Relaxed structures: Fm-3m BaF2(110) on C2/m AlNbO4(110)

3 cells of BaF2(110) on 2 of AlNbO4(110), with [1-1-2] along [1-12]; the film is strained by +1.3% and −3.7% in the plane and +1.1% along its normal. The learned potential PET-MAD placed the film on the substrate, for up to three pairs of terminations. DFT then relaxed up to 6 Å on each side of the interface, with the rest of the substrate held and the rest of the film rigid, and the same atoms of each slab alone.

The strained slab of Fm-3m BaF2(110) alone (27 Ba and 54 F atoms), relaxed in r2SCAN+rVV10:
81
Lattice="-4.4462 6.1866 0 -8.2298 -6.1866 0 0 0 30.72" pbc="T T F"
F -9.671 -1.236 6.573
F -5.446 -1.238 6.575
F -9.694 1.702 6.583
F -5.468 1.701 6.582
F -1.245 1.701 6.586
F -5.666 4.949 6.57
Ba -11.797 0.233 6.67
Ba -7.572 0.233 6.672
Ba -3.348 0.232 6.673
Ba -9.576 -2.86 8.678
Ba -5.351 -2.86 8.679
Ba -5.572 3.329 8.674
F -7.43 -4.448 8.761
F -11.72 -1.27 8.759
F -7.493 -1.271 8.762
F -3.265 -1.275 8.761
F -7.65 1.737 8.761
F -3.426 1.738 8.763
F -9.49 -4.369 10.945
F -9.657 -1.354 10.943
F -5.43 -1.354 10.944
F -9.711 1.818 10.944
F -5.486 1.818 10.945
F -5.651 4.833 10.944
Ba -11.798 0.232 10.975
Ba -7.572 0.233 10.976
Ba -3.347 0.232 10.975
F -7.431 -4.436 13.163
Ba -9.573 -2.861 13.163
Ba -5.348 -2.861 13.163
F -11.715 -1.287 13.163
F -7.49 -1.287 13.163
F -3.265 -1.287 13.163
F -7.652 1.75 13.163
F -3.427 1.75 13.163
Ba -5.569 3.325 13.163
F -9.492 -4.38 15.363
F -9.654 -1.343 15.363
F -5.429 -1.343 15.363
Ba -11.796 0.232 15.362
Ba -7.571 0.232 15.362
Ba -3.346 0.232 15.362
F -9.713 1.807 15.363
F -5.488 1.807 15.363
F -5.65 4.844 15.363
F -7.431 -4.436 17.562
Ba -9.573 -2.861 17.562
Ba -5.348 -2.861 17.562
F -11.715 -1.287 17.562
F -7.49 -1.287 17.562
F -3.265 -1.287 17.562
F -7.652 1.75 17.562
F -3.427 1.75 17.562
Ba -5.569 3.325 17.562
F -9.491 -4.369 19.782
F -9.657 -1.354 19.782
F -5.431 -1.354 19.782
Ba -11.799 0.232 19.75
Ba -7.573 0.232 19.75
Ba -3.348 0.232 19.75
F -9.712 1.818 19.782
F -5.486 1.818 19.782
F -5.652 4.833 19.782
F -7.43 -4.45 21.962
Ba -9.576 -2.86 22.046
Ba -5.351 -2.86 22.046
F -11.719 -1.27 21.964
F -7.494 -1.27 21.964
F -3.268 -1.27 21.964
F -7.651 1.736 21.962
F -3.425 1.736 21.962
Ba -5.572 3.326 22.046
F -9.672 -1.239 24.15
F -5.447 -1.239 24.15
Ba -11.797 0.232 24.051
Ba -7.572 0.232 24.051
Ba -3.347 0.232 24.051
F -9.694 1.7 24.139
F -5.469 1.7 24.139
F -1.243 1.7 24.139
F -5.668 4.948 24.15
